Relaxed structures from a DFT study of SiCl2F adsorbed on Si-terminated Mo3Si(110)

They can include metastable forms and reference structures, such as a clean host or a free molecule. Learned potentials proposed many of the starting structures, and made any amorphous part.

A slab (Cl2FMo48Si25), relaxed in rev-vdW-DF2 with the first 32 atoms held:
76
Lattice="11.9807 0 0 -3.9936 11.2955 0 0 0 22.5" pbc="T T F"
Si 5.99 0 6
Si 9.984 1.412 6
Si 1.997 2.824 6
Si 5.99 4.236 6
Si -1.997 5.648 6
Si 1.997 7.06 6
Si 5.99 8.472 6
Si -1.997 9.884 6
Mo 0.499 0.706 6.865
Mo 3.494 0.706 6.865
Mo -0.499 3.53 6.865
Mo 8.486 3.53 6.865
Mo 4.493 6.354 6.865
Mo 7.488 6.354 6.865
Mo 0.499 9.178 6.865
Mo 3.494 9.178 6.865
Mo 7.987 0.706 7.729
Mo 5.99 2.118 7.729
Mo 3.994 3.53 7.729
Mo 1.997 4.942 7.729
Mo 0 6.354 7.729
Mo -1.997 7.766 7.729
Mo 7.987 9.178 7.729
Mo 5.99 10.589 7.729
Mo 1.498 2.118 8.594
Mo 10.483 2.118 8.594
Mo 6.489 4.942 8.594
Mo 9.485 4.942 8.594
Mo 2.496 7.766 8.594
Mo 5.491 7.766 8.594
Mo -1.498 10.589 8.594
Mo 1.498 10.589 8.594
Si 0.016 0.011 9.442
Si 3.977 1.402 9.444
Si 7.994 2.833 9.43
Si -0.01 4.228 9.44
Si 3.998 5.658 9.437
Si 7.988 7.045 9.441
Si 0.005 8.479 9.445
Si 3.983 9.874 9.433
Mo 9.424 0.618 10.317
Mo 6.544 0.789 10.318
Mo 5.424 3.442 10.316
Mo 2.525 3.626 10.32
Mo 1.42 6.287 10.298
Mo -1.415 6.429 10.323
Mo -2.527 9.079 10.323
Mo 6.556 9.264 10.311
Mo 7.978 4.928 11.147
Mo 4.004 7.777 11.144
Mo 1.996 0.713 11.169
Mo -0.005 2.115 11.17
Mo 9.98 3.518 11.152
Mo 5.993 6.353 11.154
Mo 1.992 9.178 11.166
Mo -0.001 10.591 11.174
Mo 4.435 2.063 12.115
Mo 7.529 2.178 12.105
Mo 3.558 5.016 12.08
Mo 8.436 7.678 12.092
Mo 4.447 10.524 12.099
Mo 7.527 10.642 12.115
Mo 0.402 4.86 12.238
Mo -0.411 7.872 12.219
Si 1.995 6.971 12.629
Si 6.031 0.068 12.69
Si 9.938 1.349 12.691
Si 2.029 2.912 12.713
Si 5.947 4.17 12.686
Si -1.99 5.692 12.661
Si 6.039 8.532 12.682
Si -2.06 9.822 12.69
Si 0.263 5.45 14.653
Cl -0.264 7.643 14.841
F 1.544 5.45 15.639
Cl -1.225 4.608 15.865

A slab (Cl2FMo48Si25), relaxed in rev-vdW-DF2 with the first 32 atoms held:
76
Lattice="11.9807 0 0 -3.9936 11.2955 0 0 0 22.5" pbc="T T F"
Si 5.99 0 6
Si 9.984 1.412 6
Si 1.997 2.824 6
Si 5.99 4.236 6
Si -1.997 5.648 6
Si 1.997 7.06 6
Si 5.99 8.472 6
Si -1.997 9.884 6
Mo 0.499 0.706 6.865
Mo 3.494 0.706 6.865
Mo -0.499 3.53 6.865
Mo 8.486 3.53 6.865
Mo 4.493 6.354 6.865
Mo 7.488 6.354 6.865
Mo 0.499 9.178 6.865
Mo 3.494 9.178 6.865
Mo 7.987 0.706 7.729
Mo 5.99 2.118 7.729
Mo 3.994 3.53 7.729
Mo 1.997 4.942 7.729
Mo 0 6.354 7.729
Mo -1.997 7.766 7.729
Mo 7.987 9.178 7.729
Mo 5.99 10.589 7.729
Mo 1.498 2.118 8.594
Mo 10.483 2.118 8.594
Mo 6.489 4.942 8.594
Mo 9.485 4.942 8.594
Mo 2.496 7.766 8.594
Mo 5.491 7.766 8.594
Mo -1.498 10.589 8.594
Mo 1.498 10.589 8.594
Si 0.008 0.007 9.438
Si 3.988 1.399 9.432
Si 7.994 2.833 9.43
Si -0.014 4.232 9.44
Si 3.998 5.666 9.442
Si 7.982 7.046 9.44
Si 0.005 8.478 9.444
Si 3.99 9.865 9.443
Mo 9.425 0.613 10.315
Mo 6.55 0.786 10.317
Mo 5.428 3.443 10.317
Mo 2.554 3.621 10.312
Mo 1.414 6.291 10.323
Mo -1.455 6.456 10.326
Mo -2.534 9.079 10.294
Mo 6.571 9.236 10.32
Mo 2.002 0.72 11.144
Mo 9.974 3.517 11.148
Mo -0.003 2.121 11.154
Mo 7.976 4.934 11.154
Mo 5.989 6.348 11.17
Mo 4 7.768 11.168
Mo 1.999 9.177 11.173
Mo 0.003 10.585 11.164
Mo 4.445 2.052 12.099
Mo 7.53 2.176 12.106
Mo 0.431 4.865 12.093
Mo 3.529 4.995 12.115
Mo 4.46 10.515 12.114
Mo 7.536 10.672 12.083
Mo 8.442 7.652 12.241
Mo -0.425 7.889 12.221
Si -2.077 9.853 12.62
Si 6.04 0.06 12.689
Si 9.934 1.348 12.685
Si 2.036 2.89 12.682
Si 5.944 4.17 12.69
Si -1.96 5.675 12.667
Si 1.961 6.979 12.69
Si 6.062 8.531 12.714
Si 9.041 7.804 14.657
Cl -0.684 7.944 14.836
F 8.807 6.566 15.67
Cl 8.506 9.446 15.853

A slab (Cl2FMo48Si25), relaxed in rev-vdW-DF2 with the first 32 atoms held:
76
Lattice="11.9807 0 0 -3.9936 11.2955 0 0 0 22.5" pbc="T T F"
Si 5.99 0 6
Si 9.984 1.412 6
Si 1.997 2.824 6
Si 5.99 4.236 6
Si -1.997 5.648 6
Si 1.997 7.06 6
Si 5.99 8.472 6
Si -1.997 9.884 6
Mo 0.499 0.706 6.865
Mo 3.494 0.706 6.865
Mo -0.499 3.53 6.865
Mo 8.486 3.53 6.865
Mo 4.493 6.354 6.865
Mo 7.488 6.354 6.865
Mo 0.499 9.178 6.865
Mo 3.494 9.178 6.865
Mo 7.987 0.706 7.729
Mo 5.99 2.118 7.729
Mo 3.994 3.53 7.729
Mo 1.997 4.942 7.729
Mo 0 6.354 7.729
Mo -1.997 7.766 7.729
Mo 7.987 9.178 7.729
Mo 5.99 10.589 7.729
Mo 1.498 2.118 8.594
Mo 10.483 2.118 8.594
Mo 6.489 4.942 8.594
Mo 9.485 4.942 8.594
Mo 2.496 7.766 8.594
Mo 5.491 7.766 8.594
Mo -1.498 10.589 8.594
Mo 1.498 10.589 8.594
Si 0.014 0.003 9.44
Si 3.987 1.402 9.43
Si 7.993 2.837 9.432
Si -0.008 4.229 9.438
Si 3.998 5.666 9.443
Si 7.982 7.053 9.444
Si 0.005 8.485 9.44
Si 3.989 9.865 9.442
Mo 9.427 0.614 10.312
Mo 6.553 0.792 10.317
Mo 5.431 3.45 10.317
Mo 2.556 3.622 10.315
Mo 1.417 6.295 10.32
Mo -1.46 6.452 10.294
Mo -2.538 9.075 10.326
Mo 6.574 9.24 10.323
Mo 2.007 0.718 11.148
Mo 9.978 3.515 11.143
Mo 0.003 2.115 11.154
Mo 7.985 4.946 11.164
Mo 5.989 6.354 11.173
Mo 3.987 7.763 11.168
Mo 1.999 9.183 11.17
Mo 0.011 10.597 11.154
Mo 4.45 2.059 12.106
Mo 7.535 2.184 12.099
Mo 0.451 4.859 12.082
Mo 3.526 5.016 12.114
Mo 4.457 10.535 12.115
Mo 7.556 10.666 12.093
Mo 8.413 7.643 12.221
Mo -0.455 7.878 12.241
Si -1.917 5.677 12.62
Si 6.037 0.066 12.69
Si 9.944 1.345 12.682
Si 2.046 2.888 12.685
Si 5.94 4.175 12.69
Si 1.925 7 12.714
Si 6.027 8.552 12.69
Si -2.034 9.856 12.667
Si -1.049 7.726 14.657
Cl 8.675 7.58 14.837
F -0.819 8.966 15.668
Cl -0.506 6.087 15.852

A slab (Cl2FMo48Si25), relaxed in rev-vdW-DF2 with the first 32 atoms held:
76
Lattice="11.9807 0 0 -3.9936 11.2955 0 0 0 22.5" pbc="T T F"
Si 5.99 0 6
Si 9.984 1.412 6
Si 1.997 2.824 6
Si 5.99 4.236 6
Si -1.997 5.648 6
Si 1.997 7.06 6
Si 5.99 8.472 6
Si -1.997 9.884 6
Mo 0.499 0.706 6.865
Mo 3.494 0.706 6.865
Mo -0.499 3.53 6.865
Mo 8.486 3.53 6.865
Mo 4.493 6.354 6.865
Mo 7.488 6.354 6.865
Mo 0.499 9.178 6.865
Mo 3.494 9.178 6.865
Mo 7.987 0.706 7.729
Mo 5.99 2.118 7.729
Mo 3.994 3.53 7.729
Mo 1.997 4.942 7.729
Mo 0 6.354 7.729
Mo -1.997 7.766 7.729
Mo 7.987 9.178 7.729
Mo 5.99 10.589 7.729
Mo 1.498 2.118 8.594
Mo 10.483 2.118 8.594
Mo 6.489 4.942 8.594
Mo 9.485 4.942 8.594
Mo 2.496 7.766 8.594
Mo 5.491 7.766 8.594
Mo -1.498 10.589 8.594
Mo 1.498 10.589 8.594
Si 0.005 0.012 9.432
Si 3.986 1.403 9.436
Si 7.991 2.843 9.445
Si -0.008 4.226 9.447
Si 3.999 5.66 9.44
Si 7.979 7.041 9.443
Si 0.013 8.476 9.44
Si 3.989 9.875 9.43
Mo 9.424 0.626 10.318
Mo 6.549 0.798 10.316
Mo 5.41 3.471 10.32
Mo 2.542 3.621 10.296
Mo 1.451 6.252 10.322
Mo -1.423 6.421 10.323
Mo -2.555 9.086 10.312
Mo 6.551 9.263 10.318
Mo 1.99 0.69 11.143
Mo 2.006 9.194 11.144
Mo -0.003 2.12 11.164
Mo 9.982 3.531 11.174
Mo 7.98 4.939 11.171
Mo 5.987 6.353 11.175
Mo 4.003 7.77 11.153
Mo 0.001 10.585 11.155
Mo 4.445 2.037 12.083
Mo 7.521 2.192 12.113
Mo 8.449 7.709 12.114
Mo -0.436 7.832 12.102
Mo 4.45 10.53 12.106
Mo 7.535 10.655 12.101
Mo 0.454 4.855 12.18
Mo 3.519 5.057 12.245
Si 2.07 2.845 12.624
Si 6.039 0.064 12.685
Si 9.934 1.35 12.691
Si 5.912 4.174 12.717
Si -1.953 5.722 12.696
Si 1.966 7.059 12.662
Si 6.035 8.535 12.691
Si -2.038 9.815 12.683
F 0.973 4.872 14.612
Si 2.67 4.975 14.604
Cl 2.952 6.653 15.839
Cl 3.119 3.364 15.873

A slab (Cl2FMo48Si25), relaxed in rev-vdW-DF2 with the first 32 atoms held:
76
Lattice="11.9807 0 0 -3.9936 11.2955 0 0 0 22.5" pbc="T T F"
Si 5.99 0 6
Si 9.984 1.412 6
Si 1.997 2.824 6
Si 5.99 4.236 6
Si -1.997 5.648 6
Si 1.997 7.06 6
Si 5.99 8.472 6
Si -1.997 9.884 6
Mo 0.499 0.706 6.865
Mo 3.494 0.706 6.865
Mo -0.499 3.53 6.865
Mo 8.486 3.53 6.865
Mo 4.493 6.354 6.865
Mo 7.488 6.354 6.865
Mo 0.499 9.178 6.865
Mo 3.494 9.178 6.865
Mo 7.987 0.706 7.729
Mo 5.99 2.118 7.729
Mo 3.994 3.53 7.729
Mo 1.997 4.942 7.729
Mo 0 6.354 7.729
Mo -1.997 7.766 7.729
Mo 7.987 9.178 7.729
Mo 5.99 10.589 7.729
Mo 1.498 2.118 8.594
Mo 10.483 2.118 8.594
Mo 6.489 4.942 8.594
Mo 9.485 4.942 8.594
Mo 2.496 7.766 8.594
Mo 5.491 7.766 8.594
Mo -1.498 10.589 8.594
Mo 1.498 10.589 8.594
Si 0.01 0.015 9.438
Si 3.984 1.396 9.44
Si 7.991 2.838 9.444
Si -0.011 4.221 9.442
Si 3.997 5.651 9.442
Si 7.979 7.048 9.435
Si 0.011 8.482 9.443
Si 3.984 9.872 9.438
Mo 9.423 0.622 10.321
Mo 6.548 0.79 10.319
Mo 5.416 3.461 10.316
Mo 2.55 3.603 10.298
Mo 1.459 6.265 10.309
Mo -1.437 6.438 10.315
Mo -2.556 9.093 10.317
Mo 6.551 9.267 10.318
Mo 1.993 0.705 11.166
Mo -0.001 2.111 11.166
Mo 9.979 3.525 11.163
Mo 7.985 4.944 11.165
Mo 5.995 6.362 11.152
Mo 3.997 7.771 11.163
Mo 1.999 9.17 11.168
Mo -0.001 10.582 11.163
Mo 4.436 2.045 12.085
Mo 7.522 2.18 12.118
Mo 0.461 4.883 12.072
Mo 8.445 7.702 12.107
Mo -0.446 7.816 12.107
Mo 4.45 10.53 12.113
Mo 7.533 10.653 12.11
Mo 3.598 5.099 12.186
Si 6.031 0.062 12.689
Si 9.934 1.35 12.693
Si 2.064 2.927 12.675
Si 5.937 4.172 12.694
Si -1.946 5.707 12.686
Si 1.961 7.002 12.734
Si 6.039 8.534 12.69
Si -2.037 9.813 12.688
Si 3.682 5.487 14.673
Cl 2.412 7.202 15.282
Cl 5.479 6.09 15.58
F 3.119 4.372 15.694
